Relaxed surfaces of CuAl3SiTeAs4 (P1)

Miller indices refer to the conventional cell with roughly a = 6.9 Å, b = 7.0 Å, c = 5.7 Å, alpha = 66.1°, beta = 65.9°, gamma = 80.1°. A slab's termination, or an adsorbate's site, needn't be the most stable one. Unless it was free, the lattice is the bulk crystal's, which may come from another functional.

A (01-2) slab (18 Al, 24 As, 6 Cu, 6 Si and 6 Te atoms), relaxed in r2SCAN with the first 20 atoms held:
60
Lattice="6.9263 0 0 -2.2193 16.4198 0 0 0 24.5917" pbc="T T F"
Al 3.627 0.241 11.224
As 6.042 0.833 11.188
Al 1.537 6.58 11.168
Si 3.743 9.889 11.22
As -0.978 10.763 11.223
As 1.473 4.134 11.301
As 3.786 7.519 11.309
Cu -1.051 13.137 11.28
Te 1.401 14.007 11.28
Al 6.11 3.301 11.405
Al 0.347 0.01 13.186
Si 2.553 3.319 13.238
As 4.758 4.193 13.242
Al 0.218 10.091 13.243
As 2.633 10.683 13.207
As 2.597 0.949 13.328
Cu 4.685 6.567 13.299
Te 0.211 7.437 13.298
As 4.99 13.983 13.32
Al 2.701 13.151 13.424
As 1.564 4.21 6.783
As 3.727 7.248 6.959
Te -0.807 10.652 7.029
As 1.606 13.967 6.994
As 6.176 0.777 7.215
Si 1.776 6.294 7.686
Al -0.292 3.122 7.799
Cu 3.95 9.411 7.807
Al -0.497 13.122 7.77
Al 1.76 16.231 7.789
Cu 2.14 3.449 9.053
Al 4.765 6.869 9.122
Al 2.67 13.152 9.058
Si 0.235 0.012 9.2
As 2.405 1.016 9.198
As 0.286 7.375 9.191
Te 4.753 4.154 9.278
Al 0.316 9.884 9.298
As 2.639 10.693 9.285
As 4.908 14.084 9.343
As 1.42 4.123 15.178
Te 5.93 0.817 15.35
Al 5.947 3.471 15.266
As 3.693 7.482 15.291
Al 3.806 9.943 15.306
As -0.828 10.79 15.322
Si -0.856 13.151 15.294
As 1.335 14.131 15.274
Cu 3.304 0.169 15.545
Al 1.427 6.6 15.526
Si 5.185 6.419 16.662
Al 2.877 2.99 16.799
Cu 0.484 9.523 16.788
Al 2.923 13.116 16.799
Al -1.249 16.234 16.828
As 4.948 4.21 17.379
As -1.753 13.889 17.361
As 0.198 7.302 17.485
Te 2.661 10.672 17.586
As 2.796 0.877 17.852

A (010) slab (6 Al, 8 As, 2 Cu, 2 Si and 2 Te atoms), relaxed in r2SCAN with the first 8 atoms held:
20
Lattice="5.6986 0 0 2.8286 6.3224 0 0 0 26.3295" pbc="T T F"
As 1.475 0.757 11.02
Al 5.912 2.803 11.486
As 7.252 4.711 12.198
Cu 2.853 0.061 12.827
Te 4.354 2.076 13.502
Al 2.893 4.182 14.181
As 4.452 5.949 14.82
Al 5.845 1.416 15.598
Te 1.586 2.055 6.942
Al 6.169 3.895 8.277
As 7.389 5.962 8.383
Al 2.907 1.349 9.086
As 4.252 3.41 9.728
Si 2.882 5.329 10.321
As 7.136 3.502 16.099
Si 5.66 5.322 16.763
As 4.214 0.855 17.409
Al 3.317 3.114 17.613
Cu 3.064 6.042 18.381
As 4.761 4.593 18.821

A (-122) slab (18 Al, 24 As, 6 Cu, 6 Si and 6 Te atoms), relaxed in r2SCAN with the first 20 atoms held:
60
Lattice="6.9856 0 0 -2.3955 16.3639 0 0 0 24.5705" pbc="T T F"
Al 3.43 10.191 11.147
As 3.56 2.785 11.241
Si 5.799 3.54 11.228
As 1.109 9.297 11.18
Al 3.67 0.35 11.277
As 5.75 5.91 11.304
As 3.477 12.625 11.332
Cu -1.189 13.163 11.286
Te -1.2 15.765 11.284
Al 1.026 6.822 11.415
As -0.019 2.764 13.189
Al 2.302 3.659 13.155
As 0.037 12.617 13.25
Si 2.276 13.372 13.236
As 2.349 6.093 13.34
Cu 4.669 6.631 13.294
Te 4.658 9.233 13.293
Al 0.146 10.182 13.285
As 2.226 15.742 13.313
Al 6.884 0.29 13.424
As 3.46 2.704 6.79
As 5.584 6.046 6.993
Te 3.417 12.679 7.023
As 0.985 9.439 7.153
As -1.192 16.013 7.191
Al 0.638 7.131 7.637
Al 5.43 3.759 7.761
Cu 3.108 10.215 7.787
Si 3.122 0.786 7.932
Al -1.341 13.663 7.882
Cu 2.542 3.08 9.044
Al 6.9 0.391 9.143
Te 2.326 5.807 9.219
Al 4.802 6.84 9.196
As 4.689 9.299 9.231
Si -0.039 10.012 9.155
As 2.218 15.829 9.22
As 0.045 2.799 9.329
Al 2.239 13.282 9.301
As -0.012 12.389 9.373
As 3.441 12.583 15.179
Te 3.559 2.594 15.276
Al 5.982 3.698 15.286
As 5.9 6.104 15.276
Si 1.157 6.877 15.27
As 1.128 9.249 15.308
Al -1.191 13.395 15.263
As -1.093 15.884 15.32
Cu 1.384 16.307 15.506
Al 3.428 10.062 15.572
Al 2.036 13.91 16.685
Si 6.707 0.44 16.753
Al 1.902 3.911 16.794
Al 4.375 7.247 16.781
Cu -0.464 10.162 16.756
As 2.175 6.228 17.322
As -0.119 2.704 17.381
Te -0.087 12.656 17.521
As 4.482 9.453 17.631
As 2.411 16.035 17.737

A (1-10) slab (9 Al, 12 As, 3 Cu, 3 Si and 3 Te atoms), relaxed in r2SCAN with the first 14 atoms held:
30
Lattice="5.6986 0 0 0.0331 9.0008 0 0 0 28.2786" pbc="T T F"
As 1.648 3.408 11.478
Al 3.108 7.99 11.606
Al 0.171 1.593 12.196
As 4.448 6.138 12.454
Cu 2.878 4.512 13.194
As 1.506 8.795 13.317
Te 4.379 2.611 14.143
Si 0.094 7.04 14.175
As 1.5 5.299 14.963
Al 2.918 0.643 15.155
As 4.51 7.943 15.954
Al 0.238 3.525 16.082
Al 3.033 6.129 16.672
As 1.578 1.673 16.93
As 2.1 1.618 7.81
Al 0.361 2.787 8.798
As 4.328 4.402 8.825
Cu 0.592 0.362 9.232
Te 1.723 7.05 9.544
Si 3.07 2.594 9.711
As 4.369 0.772 10.539
Al 0.136 5.246 10.62
As 4.346 4.303 17.787
Cu 0.039 8.898 17.779
Si 3.093 2.444 18.628
Te 1.721 7.118 18.852
Al 0.566 4.883 19.138
Al 0.366 1.649 19.409
As 4.042 0.546 19.566
As 1.768 3.25 20.459
